Relaxed structures from a DFT study of an O vacancy in amorphous In-Ga-Zn oxide (In:Ga:Zn = 4:2:3)

They can include metastable forms and reference structures, such as a clean host or a free molecule. Learned potentials proposed many of the starting structures, and made any amorphous part.

A periodic cell (Ga16In32O95Zn24, charge +2), relaxed in HSE06:
167
Lattice="12.8314 0 0 0 12.8314 0 0 0 12.8314" pbc="T T T"
O 11.581 1.548 0.005
O 4.817 2.663 0.139
O 5.571 10.337 0.226
In 6.743 1.723 0.333
O 2.174 9.416 0.313
O 0.705 12.281 0.276
O 12.374 4.49 0.41
Zn 0.525 1.391 0.607
O 9.509 12.402 0.58
O 8.641 2.636 0.675
Zn 4.036 9.064 0.67
O 6.101 5.709 0.857
Zn 8.142 6.006 0.898
O 1.998 2.286 1.123
In 1.746 4.356 1.104
In 3.724 1.035 1.229
O 2.138 6.464 1.198
O 7.722 7.858 1.296
O 11.832 7.122 1.446
Zn 5.205 4.097 1.513
O 5.841 0.347 1.611
In 10.261 1.578 1.64
Zn 11.47 9.121 1.573
In 1.597 10.903 1.618
O 3.45 11.748 2.119
In 5.557 11.097 2.206
O 9.054 5.046 2.289
In 11.298 5.062 2.315
O 6.518 2.991 2.433
O 4.929 8.85 2.44
O 3.508 4.265 2.47
Zn 6.195 7.181 2.497
In 9.292 11.566 2.473
O 11.214 12.688 2.453
O 0.389 9.403 2.6
In 0.805 7.328 2.665
Ga 8.259 3.368 2.822
Zn 3.45 6.123 2.836
O 7.48 10.445 2.79
O 11.136 3.059 2.88
Zn 8.46 8.687 2.879
O 10.153 9.658 2.935
O 0.551 5.165 3.014
O 3.951 1.341 3.391
O 8.895 1.633 3.377
Zn 5.92 1.317 3.474
O 1.106 11.879 3.487
Ga 12.294 12.61 3.872
Zn 3.451 3.069 4.048
O 10.79 6.251 4.016
O 5.02 6.423 4.021
O 7.727 7.211 3.978
O 2.497 7.378 3.993
Ga 9.004 5.895 4.247
O 5.436 11.903 4.206
In 3.296 12.288 4.221
O 1.582 2.71 4.389
In 4.286 8.491 4.376
O 8.882 11.908 4.483
O 8.735 4.066 4.555
Ga 0.679 4.264 4.588
In 0.605 10.025 4.648
In 10.52 2.691 4.888
O 0.13 7.911 4.931
O 2.915 10.143 4.857
Zn 10.118 10.158 5.013
O 12.263 1.111 5.149
In 7.046 10.793 5.06
O 11.73 11.246 5.061
Ga 8.283 0.71 5.198
O 6.862 1.973 5.218
O 5.879 9.093 5.524
O 11.984 3.987 5.571
Zn 5.096 5.257 5.584
Ga 1.163 1.555 5.741
O 4.243 3.495 5.848
O 2.141 0.036 5.871
In 11.262 7.033 5.893
O 1.639 5.085 5.984
In 1.705 7.096 6.023
O 8.529 9.497 5.988
O 9.766 1.198 6.211
Zn 7.7 3.681 6.17
O 9.181 6.626 6.152
In 7.273 7.636 6.181
O 6.764 5.4 6.537
O 7.284 12.445 6.497
Zn 11.235 12.691 6.506
Zn 5.508 2.055 6.622
O 3.431 8.068 6.72
O 11.142 8.975 6.706
Ga 2.909 9.835 6.677
O 1.061 10.225 6.818
O 9.395 3.637 7.156
O 1.325 2.479 7.347
O 4.435 0.684 7.4
In 2.887 4.044 7.463
In 12.537 3.97 7.565
Zn 1.732 12.107 7.629
Zn 9.503 5.479 7.705
O 4.335 5.572 7.719
O 11.507 5.862 7.713
Zn 9.534 9.482 7.703
Ga 12.612 9.28 7.795
O 0.744 7.725 7.876
O 10.075 11.567 7.884
O 3.479 10.864 8.011
Ga 8.357 12.207 7.977
O 12.592 12.642 7.982
O 6.123 7.812 8.241
O 6.395 2.882 8.31
Ga 4.317 7.333 8.29
In 5.336 11.794 8.273
O 11.733 2.392 8.647
O 7.183 10.949 8.613
In 9.672 2.366 8.676
In 6.258 4.979 8.67
O 1.302 4.818 8.776
Ga 3.733 1.332 8.991
O 8.289 0.879 9.071
O 8.248 5.416 9.146
Ga 0.305 1.269 9.238
O 2.125 0.445 9.273
In 0.107 6.45 9.335
O 8.971 8.596 9.305
O 11.841 9.875 9.349
Ga 11.498 11.711 9.286
O 3.564 3.092 9.427
O 3.312 7.722 9.746
O 5.227 0.549 9.848
Ga 6.744 1.687 9.787
In 6.918 9.191 9.758
Zn 3.331 9.641 9.898
O 5.117 10.418 10.13
Zn 1.891 3.795 10.352
O 1.711 10.412 10.474
O 12.565 12.717 10.539
O 5.407 5.225 10.629
O 11.85 5.214 10.597
In 8.819 6.705 10.579
O 9.916 2.857 10.711
O 10.228 11.653 10.733
O 0.7 2.375 10.755
In 10.191 9.527 10.928
O 7.01 2.843 11.2
O 0.678 7.408 11.245
In 1.768 12.301 11.199
O 7.015 7.614 11.283
Zn 4.462 3.71 11.361
In 11.803 3.278 11.462
O 10.407 7.593 11.519
O 8.159 10.061 11.513
In 5.272 11.869 11.636
O 6.974 0.205 11.716
Zn 8.51 11.964 11.733
Ga 8.619 3.512 11.796
In 2.61 6.834 11.818
Zn 0.699 9.39 11.765
O 2.64 4.71 11.889
Ga 5.76 6.431 11.962
O 8.86 5.268 12.123
O 3.509 12.806 12.195
In 11.916 6.422 12.31
O 4.391 7.536 12.397
In 11.468 12.181 12.43
O 11.736 9.987 12.595
Zn 7.133 9.108 12.821

A periodic cell (Ga16In32O95Zn24, charge +2), relaxed in r2SCAN:
167
Lattice="12.8314 0 0 0 12.8314 0 0 0 12.8314" pbc="T T T"
Zn 0.597 1.506 0.069
O 5.482 10.224 0.125
O 4.792 2.706 0.221
O 0.74 12.259 0.222
O 12.413 4.502 0.329
O 2.135 9.18 0.273
In 6.741 1.692 0.4
O 9.389 12.563 0.608
O 8.62 2.831 0.745
Zn 8.151 6.187 0.718
Zn 4.054 8.965 0.661
O 5.633 0.067 1.09
O 1.929 2.202 1.115
In 3.642 0.97 1.159
In 1.741 4.259 1.201
O 7.479 7.863 1.236
O 11.944 7.139 1.45
O 2.175 6.393 1.489
Zn 11.501 9.088 1.583
In 1.543 10.818 1.561
In 10.262 1.649 1.661
Zn 5.169 3.869 1.775
O 6.636 5.142 1.776
O 9.291 5.361 2.081
In 5.497 11.012 2.133
O 3.384 11.649 2.087
In 11.392 5.056 2.231
O 11.252 12.636 2.33
O 6.599 2.527 2.438
Ga 7.973 3.883 2.39
O 4.896 8.839 2.437
In 9.279 11.626 2.477
O 3.482 4.155 2.642
Zn 6.269 6.957 2.632
Zn 8.384 8.753 2.701
O 0.404 9.381 2.658
O 7.457 10.502 2.733
O 11.232 3.074 2.822
O 10.118 9.655 2.849
In 0.766 7.29 2.864
Zn 3.465 6.009 3.023
O 0.593 5.08 3.065
O 3.959 1.291 3.327
O 1.076 11.882 3.475
Zn 5.903 1.168 3.688
O 9.222 1.455 3.736
Ga 12.248 12.606 3.827
O 7.824 7.298 3.924
O 10.962 6.243 4.015
Ga 9.14 5.99 4.06
O 5.05 6.416 4.131
O 2.523 7.304 4.133
O 5.479 12.014 4.096
Zn 3.444 2.925 4.193
O 8.617 4.177 4.179
In 3.222 12.284 4.165
In 4.285 8.488 4.371
O 1.565 2.61 4.494
O 8.908 11.804 4.541
Ga 0.685 4.189 4.635
In 0.634 10.052 4.705
In 10.461 2.784 4.783
Zn 10.102 10.115 4.92
O 2.934 10.175 4.857
O 0.199 7.922 5.01
In 7.048 10.792 5.027
O 11.706 11.201 5.035
O 12.123 1.057 5.179
Ga 8.358 0.668 5.254
O 6.909 1.957 5.286
O 5.908 9.114 5.473
O 11.982 3.916 5.591
Zn 5.065 5.208 5.638
Ga 1.036 1.462 5.814
Zn 7.691 3.704 5.819
O 4.254 3.418 5.93
In 11.305 7.041 5.918
O 2.085 12.81 5.878
O 9.24 6.55 6.047
O 8.615 9.45 5.974
O 1.594 5.017 6.086
In 1.758 7.051 6.145
In 7.382 7.641 6.093
O 6.811 5.291 6.481
O 7.179 12.407 6.472
Zn 11.255 12.539 6.545
O 9.587 0.811 6.708
Zn 5.614 2.034 6.736
O 3.497 8.129 6.7
Ga 2.973 9.901 6.683
O 9.451 3.503 6.804
O 11.263 8.907 6.864
O 1.118 10.216 6.9
O 4.433 0.695 7.388
O 1.219 2.366 7.447
In 2.892 4 7.542
Zn 9.53 5.339 7.537
In 12.538 3.933 7.593
O 4.354 5.609 7.588
O 11.532 5.823 7.702
Zn 9.594 9.479 7.696
Zn 1.772 12.1 7.665
Ga 8.526 12.301 7.844
Ga 12.722 9.242 7.943
Ga 4.606 7.391 8.024
O 0.907 7.698 8.029
O 6.398 7.82 8.041
O 3.623 10.868 8.021
O 10.178 11.396 7.994
O 12.614 12.647 7.995
In 5.508 11.864 8.207
O 6.511 2.75 8.398
In 9.587 2.313 8.509
O 7.375 10.979 8.508
In 6.347 4.825 8.556
O 11.688 2.473 8.851
O 1.301 4.732 8.893
Ga 3.77 1.309 9.015
O 8.354 5.291 9.027
O 8.329 0.795 9.159
Ga 0.353 1.295 9.215
O 2.151 0.421 9.264
O 9.111 8.575 9.327
O 3.561 3.082 9.398
In 0.091 6.371 9.373
Ga 11.547 11.689 9.351
O 12.015 9.853 9.54
O 4.052 7.832 9.722
In 7.08 9.334 9.673
O 5.232 0.521 9.866
Zn 3.568 9.743 9.854
Ga 6.812 1.568 9.953
O 5.308 10.542 10.116
O 5.386 5.248 10.397
In 8.8 6.702 10.43
O 1.854 10.271 10.408
Zn 2.013 3.78 10.511
O 12.615 12.738 10.541
O 9.724 2.846 10.628
O 11.611 5.262 10.55
O 10.3 11.65 10.827
O 0.732 2.368 10.864
Ga 5.22 6.974 10.945
O 6.908 7.707 11.039
In 10.228 9.517 11.015
In 1.777 12.184 11.126
O 6.843 2.921 11.272
In 11.671 3.258 11.261
O 0.629 7.358 11.267
Zn 4.737 3.838 11.504
O 8.19 10.104 11.542
O 7.082 0.34 11.596
Zn 0.653 9.367 11.627
Ga 8.504 3.567 11.747
O 10.205 7.594 11.724
In 5.324 11.959 11.73
Zn 8.559 12.023 11.661
O 2.65 4.758 12.037
O 8.693 5.324 11.992
O 3.454 12.817 12.1
In 11.794 6.408 12.312
In 2.387 6.888 12.326
O 4.387 7.282 12.522
O 11.787 9.975 12.631
In 11.468 12.211 12.553
Zn 7.037 9.064 12.68
O 11.516 1.587 12.751

A periodic cell (Ga16In32O95Zn24, charge +2), relaxed in HSE06:
167
Lattice="12.8314 0 0 0 12.8314 0 0 0 12.8314" pbc="T T T"
Zn 0.602 1.48 0.092
O 5.471 10.242 0.116
O 4.808 2.71 0.222
O 0.725 12.242 0.22
O 12.415 4.505 0.343
O 2.106 9.194 0.306
In 6.742 1.692 0.386
Zn 4.03 8.984 0.644
O 9.418 12.546 0.606
Zn 8.154 6.161 0.739
O 8.64 2.816 0.75
O 5.622 0.077 1.079
O 1.942 2.208 1.109
In 3.645 0.972 1.159
In 1.744 4.25 1.21
O 7.443 7.834 1.245
O 11.946 7.129 1.446
O 2.159 6.375 1.476
Zn 11.5 9.085 1.585
In 1.536 10.825 1.577
In 10.282 1.64 1.675
Zn 5.186 3.831 1.801
O 6.66 5.099 1.798
O 9.307 5.349 2.095
In 5.476 11.026 2.123
O 3.358 11.691 2.08
In 11.4 5.06 2.239
O 6.626 2.497 2.43
Ga 8.002 3.85 2.402
O 4.829 8.931 2.43
O 11.233 12.64 2.36
In 9.273 11.609 2.453
O 3.49 4.162 2.639
Zn 6.323 6.87 2.68
Zn 8.346 8.761 2.69
O 0.398 9.375 2.664
O 7.443 10.516 2.702
O 11.227 3.083 2.819
O 10.095 9.651 2.831
In 0.769 7.294 2.853
Zn 3.448 6.009 3.031
O 0.596 5.089 3.07
O 3.96 1.292 3.328
O 1.06 11.862 3.489
Zn 5.901 1.16 3.692
O 9.239 1.478 3.764
Ga 12.238 12.59 3.844
O 7.852 7.292 3.935
O 10.973 6.218 4.04
Ga 9.154 5.978 4.078
O 5.041 6.429 4.122
O 2.519 7.325 4.117
O 5.467 12.009 4.084
Zn 3.433 2.922 4.19
O 8.628 4.174 4.188
In 3.217 12.285 4.154
In 4.284 8.506 4.344
O 1.556 2.624 4.482
O 8.886 11.813 4.5
Ga 0.689 4.203 4.642
In 0.626 10.041 4.704
In 10.483 2.788 4.782
Zn 10.078 10.134 4.893
O 2.929 10.182 4.851
O 0.198 7.916 5.013
In 7.037 10.807 5.012
O 11.701 11.186 5.044
O 12.136 1.046 5.184
Ga 8.37 0.668 5.259
O 6.909 1.946 5.295
O 5.928 9.108 5.418
O 11.998 3.897 5.602
Zn 5.08 5.214 5.647
Ga 1.043 1.474 5.803
Zn 7.712 3.686 5.832
O 2.103 0 5.866
O 4.248 3.426 5.927
In 11.311 7.028 5.931
O 8.615 9.473 5.978
O 1.617 5.041 6.065
O 9.243 6.56 6.056
In 1.761 7.065 6.131
In 7.405 7.674 6.09
O 6.817 5.269 6.491
O 7.202 12.394 6.457
Zn 11.262 12.541 6.556
O 9.594 0.807 6.711
Zn 5.605 2.037 6.742
O 3.495 8.135 6.679
Ga 2.969 9.904 6.667
O 9.461 3.5 6.837
O 11.267 8.88 6.874
O 1.117 10.207 6.888
O 4.444 0.685 7.412
O 1.231 2.382 7.423
In 2.891 4.012 7.525
Zn 9.521 5.342 7.547
In 12.542 3.919 7.6
O 4.364 5.617 7.587
Zn 1.776 12.114 7.65
O 11.541 5.805 7.702
Zn 9.614 9.484 7.698
Ga 8.52 12.311 7.845
Ga 12.726 9.232 7.935
Ga 4.622 7.403 7.989
O 0.903 7.687 8.022
O 6.4 7.862 8.004
O 3.619 10.864 8.008
O 10.168 11.405 8.002
O 12.62 12.634 8.006
In 5.485 11.87 8.247
O 6.476 2.757 8.415
In 9.62 2.298 8.518
O 7.349 11.024 8.536
In 6.344 4.819 8.56
O 11.702 2.448 8.829
O 1.302 4.734 8.873
Ga 3.764 1.318 9.02
O 8.329 5.34 9.028
O 8.326 0.824 9.146
Ga 0.344 1.276 9.231
O 2.146 0.426 9.269
O 9.09 8.598 9.335
Ga 11.547 11.673 9.35
O 3.536 3.087 9.37
In 0.103 6.364 9.364
O 12.009 9.846 9.52
O 4.061 7.84 9.679
In 7.082 9.365 9.678
Zn 3.561 9.74 9.835
O 5.222 0.543 9.885
Ga 6.81 1.577 9.956
O 5.295 10.558 10.121
O 5.389 5.253 10.4
In 8.762 6.726 10.442
O 1.863 10.272 10.439
Zn 1.999 3.771 10.488
O 12.614 12.723 10.545
O 9.762 2.88 10.63
O 11.682 5.243 10.568
O 10.302 11.635 10.826
O 0.72 2.362 10.868
Ga 5.202 6.987 10.912
O 6.881 7.73 11.018
In 10.227 9.51 11.015
In 1.775 12.179 11.128
O 6.88 2.903 11.288
In 11.69 3.261 11.302
O 0.648 7.342 11.271
Zn 4.694 3.881 11.536
O 7.077 0.32 11.6
O 8.198 10.08 11.562
O 10.235 7.574 11.672
Zn 0.668 9.356 11.659
In 5.309 11.971 11.734
Zn 8.555 11.999 11.684
Ga 8.528 3.566 11.755
O 2.658 4.737 12.03
O 8.669 5.33 11.986
O 3.441 12.821 12.101
In 11.81 6.406 12.308
In 2.382 6.855 12.326
O 4.352 7.31 12.475
In 11.467 12.204 12.533
O 11.771 9.97 12.627
Zn 7.009 9.055 12.69
O 11.522 1.576 12.768

A periodic cell (Ga16In32O95Zn24, charge +2), relaxed in r2SCAN:
167
Lattice="12.8314 0 0 0 12.8314 0 0 0 12.8314" pbc="T T T"
O 5.488 10.23 0.111
O 4.79 2.718 0.189
O 12.433 4.488 0.325
O 2.145 9.167 0.26
O 0.716 12.25 0.265
In 6.741 1.71 0.366
Zn 0.473 1.408 0.549
Zn 4.067 8.964 0.646
O 9.397 12.544 0.59
O 8.624 2.832 0.734
Zn 8.154 6.18 0.691
O 5.652 0.078 1.085
In 3.671 0.974 1.154
O 1.958 2.215 1.162
In 1.754 4.277 1.171
O 7.497 7.862 1.212
O 11.946 7.131 1.425
O 2.179 6.399 1.467
Zn 11.507 9.084 1.555
In 1.56 10.793 1.557
In 10.209 1.637 1.69
Zn 5.174 3.884 1.745
O 6.638 5.156 1.753
O 9.296 5.36 2.06
In 5.509 11.014 2.117
O 3.395 11.641 2.078
In 11.392 5.048 2.22
O 11.252 12.649 2.337
O 6.595 2.54 2.412
Ga 7.969 3.895 2.373
O 4.914 8.826 2.42
In 9.291 11.602 2.456
O 3.489 4.165 2.617
Zn 6.267 6.974 2.607
O 0.403 9.374 2.643
Zn 8.397 8.744 2.686
O 7.464 10.491 2.716
O 11.244 3.062 2.811
In 0.765 7.285 2.849
O 10.132 9.645 2.838
O 0.596 5.08 3.039
Zn 3.469 6.016 3.009
O 3.968 1.29 3.317
O 1.077 11.882 3.463
Zn 5.912 1.17 3.665
O 9.217 1.469 3.729
Ga 12.248 12.601 3.833
O 7.823 7.299 3.907
Ga 9.139 5.994 4.044
O 10.962 6.249 3.993
O 5.055 6.42 4.115
O 2.524 7.313 4.111
O 5.488 12.011 4.077
Zn 3.449 2.932 4.168
O 8.613 4.184 4.159
In 3.231 12.282 4.154
In 4.29 8.489 4.356
O 1.568 2.605 4.459
O 8.912 11.805 4.517
Ga 0.696 4.188 4.609
In 0.637 10.049 4.691
In 10.467 2.789 4.784
O 2.939 10.175 4.839
Zn 10.106 10.117 4.916
O 0.2 7.918 4.994
In 7.053 10.79 5.011
O 11.711 11.199 5.033
Ga 8.357 0.665 5.239
O 12.131 1.062 5.176
O 6.909 1.955 5.265
O 5.91 9.115 5.461
O 11.99 3.939 5.567
Zn 5.072 5.216 5.623
Ga 1.053 1.465 5.795
Zn 7.687 3.704 5.798
O 4.265 3.423 5.904
In 11.307 7.039 5.901
O 2.096 12.81 5.865
O 1.622 5.02 6.04
O 9.241 6.553 6.029
O 8.613 9.452 5.959
In 1.761 7.051 6.128
In 7.381 7.64 6.077
O 6.817 5.298 6.466
O 7.182 12.404 6.458
Zn 11.262 12.555 6.543
O 9.586 0.813 6.685
Zn 5.615 2.033 6.715
O 3.499 8.13 6.682
Ga 2.975 9.902 6.665
O 9.444 3.505 6.776
O 11.26 8.912 6.838
O 1.12 10.216 6.877
O 4.435 0.698 7.377
O 1.245 2.38 7.415
In 2.903 4.004 7.513
Zn 9.529 5.338 7.515
In 12.55 3.944 7.569
O 4.363 5.616 7.573
O 11.528 5.829 7.689
Zn 9.594 9.485 7.679
Zn 1.788 12.101 7.66
Ga 8.531 12.31 7.831
Ga 12.719 9.245 7.915
Ga 4.603 7.399 8.014
O 0.905 7.705 8.009
O 6.397 7.825 8.029
O 3.62 10.871 8.005
O 10.183 11.402 7.974
O 12.633 12.637 7.984
In 5.507 11.87 8.198
O 6.508 2.751 8.378
In 9.595 2.324 8.496
In 6.345 4.824 8.541
O 7.379 10.996 8.509
O 11.674 2.444 8.727
O 1.321 4.766 8.839
Ga 3.769 1.321 9.001
O 8.36 5.27 9.014
O 8.335 0.809 9.143
O 2.154 0.432 9.249
Ga 0.349 1.318 9.168
O 9.104 8.571 9.303
Ga 11.555 11.69 9.332
O 3.578 3.098 9.381
In 0.092 6.378 9.355
O 12.021 9.852 9.518
O 4.045 7.851 9.709
In 7.077 9.336 9.654
O 5.229 0.531 9.857
Ga 6.814 1.574 9.935
Zn 3.548 9.77 9.852
O 5.304 10.546 10.1
O 5.387 5.253 10.381
In 8.794 6.697 10.409
O 1.861 10.35 10.437
Zn 2.004 3.799 10.465
O 11.657 5.238 10.548
O 12.585 12.752 10.54
O 9.799 2.825 10.64
O 0.729 2.4 10.73
O 10.282 11.639 10.791
Ga 5.216 6.981 10.924
O 6.908 7.706 11.019
In 10.228 9.509 10.985
In 1.746 12.28 11.146
O 0.632 7.378 11.246
O 6.885 2.921 11.252
In 11.74 3.235 11.317
Zn 4.683 3.858 11.477
O 8.191 10.094 11.522
O 7.079 0.334 11.579
Zn 0.657 9.391 11.597
Zn 8.548 12.011 11.644
Ga 8.551 3.555 11.724
O 10.217 7.585 11.684
In 5.317 11.962 11.711
O 2.654 4.766 12.004
O 8.718 5.316 11.972
O 3.456 12.829 12.109
In 11.803 6.404 12.29
In 2.387 6.91 12.307
O 4.392 7.28 12.506
In 11.454 12.205 12.501
O 11.782 9.976 12.604
Zn 7.039 9.061 12.663
O 11.527 1.571 12.813

A periodic cell (Ga16In32O95Zn24, charge +2), relaxed in HSE06:
167
Lattice="12.8314 0 0 0 12.8314 0 0 0 12.8314" pbc="T T T"
O 11.545 1.561 0.016
O 5.478 10.245 0.107
O 4.803 2.728 0.184
In 6.742 1.715 0.348
O 12.433 4.494 0.342
O 2.127 9.166 0.292
O 0.704 12.222 0.276
Zn 0.473 1.343 0.646
Zn 4.056 8.972 0.637
O 9.429 12.528 0.591
O 8.645 2.819 0.74
Zn 8.156 6.16 0.705
O 5.643 0.091 1.076
In 3.679 0.986 1.152
O 1.961 2.217 1.162
In 1.75 4.268 1.179
O 7.474 7.843 1.211
O 11.947 7.124 1.418
O 2.163 6.38 1.458
Zn 11.507 9.081 1.554
In 1.561 10.787 1.576
In 10.221 1.635 1.709
Zn 5.187 3.86 1.759
O 6.654 5.131 1.771
O 9.307 5.352 2.07
In 5.495 11.026 2.109
O 3.377 11.663 2.077
In 11.395 5.055 2.23
O 6.617 2.521 2.398
Ga 7.988 3.876 2.379
O 4.879 8.884 2.415
In 9.29 11.591 2.437
O 11.243 12.663 2.368
O 3.495 4.171 2.611
Zn 6.301 6.923 2.641
Zn 8.365 8.755 2.671
O 0.398 9.366 2.651
O 7.456 10.508 2.684
O 11.238 3.074 2.814
In 0.765 7.285 2.84
O 10.114 9.646 2.819
O 0.594 5.09 3.045
Zn 3.451 6.013 3.021
O 3.969 1.288 3.314
O 1.064 11.863 3.475
Zn 5.913 1.169 3.663
O 9.235 1.49 3.756
O 7.842 7.301 3.913
Ga 12.239 12.583 3.857
O 10.963 6.232 4.013
Ga 9.145 5.988 4.056
O 5.042 6.432 4.111
O 2.518 7.337 4.095
O 5.48 12.007 4.065
In 3.23 12.28 4.144
Zn 3.437 2.928 4.16
O 8.618 4.185 4.163
In 4.288 8.504 4.334
O 1.558 2.615 4.444
O 8.893 11.812 4.479
Ga 0.699 4.199 4.614
In 0.629 10.036 4.692
In 10.481 2.8 4.785
O 2.938 10.18 4.835
Zn 10.085 10.133 4.891
O 0.196 7.91 4.997
In 7.043 10.805 5
O 11.707 11.182 5.043
Ga 8.368 0.663 5.245
O 12.146 1.05 5.186
O 6.908 1.942 5.27
O 5.925 9.113 5.412
O 12.005 3.924 5.576
Zn 5.085 5.219 5.629
Ga 1.062 1.475 5.783
Zn 7.701 3.689 5.803
O 4.26 3.425 5.897
In 11.308 7.025 5.912
O 2.116 12.827 5.853
O 1.65 5.041 6.012
O 9.239 6.562 6.033
O 8.61 9.474 5.962
In 1.761 7.062 6.115
In 7.399 7.672 6.073
O 7.206 12.393 6.441
O 6.82 5.276 6.476
Zn 11.27 12.559 6.559
O 9.59 0.804 6.69
Zn 5.607 2.032 6.719
O 3.493 8.133 6.667
Ga 2.97 9.901 6.653
O 9.449 3.497 6.798
O 11.261 8.885 6.845
O 1.119 10.204 6.863
O 4.446 0.687 7.404
O 1.262 2.397 7.389
In 2.902 4.013 7.491
Zn 9.514 5.335 7.518
In 12.552 3.928 7.574
O 4.372 5.621 7.573
Zn 1.801 12.116 7.648
O 11.532 5.81 7.688
Zn 9.611 9.489 7.678
Ga 8.524 12.317 7.831
Ga 12.72 9.237 7.905
Ga 4.617 7.406 7.982
O 0.895 7.693 7.999
O 6.397 7.867 7.993
O 3.613 10.865 7.995
O 10.174 11.408 7.987
O 12.642 12.616 7.999
In 5.482 11.875 8.244
O 6.475 2.755 8.393
In 9.624 2.307 8.499
In 6.342 4.815 8.544
O 7.35 11.036 8.531
O 11.684 2.403 8.669
O 1.32 4.774 8.806
Ga 3.764 1.334 9.009
O 8.336 5.316 9.012
O 8.332 0.834 9.131
Ga 0.338 1.301 9.179
O 2.151 0.438 9.258
In 0.098 6.37 9.345
O 9.086 8.592 9.308
Ga 11.559 11.673 9.335
O 3.554 3.107 9.354
O 12.022 9.846 9.502
O 4.057 7.859 9.672
In 7.078 9.361 9.653
Zn 3.543 9.765 9.84
O 5.219 0.554 9.88
Ga 6.813 1.582 9.937
O 5.293 10.563 10.109
Zn 1.982 3.8 10.431
O 5.389 5.256 10.383
In 8.762 6.716 10.416
O 1.876 10.356 10.479
O 12.589 12.739 10.55
O 9.85 2.855 10.642
O 11.731 5.22 10.57
O 0.705 2.41 10.704
O 10.288 11.626 10.793
Ga 5.204 6.99 10.894
O 6.886 7.726 10.996
In 10.226 9.503 10.983
O 0.649 7.368 11.248
In 1.746 12.282 11.153
O 6.935 2.898 11.265
In 11.765 3.236 11.378
Zn 4.618 3.907 11.503
O 8.198 10.076 11.533
O 7.074 0.314 11.586
O 10.245 7.568 11.631
Zn 0.668 9.383 11.623
Ga 8.585 3.554 11.728
In 5.304 11.975 11.72
Zn 8.547 11.992 11.665
O 2.646 4.751 11.995
O 8.702 5.321 11.964
O 3.445 0.001 12.118
In 11.817 6.407 12.283
In 2.378 6.889 12.313
O 4.361 7.3 12.463
In 11.455 12.203 12.484
O 11.77 9.971 12.598
Zn 7.019 9.058 12.666
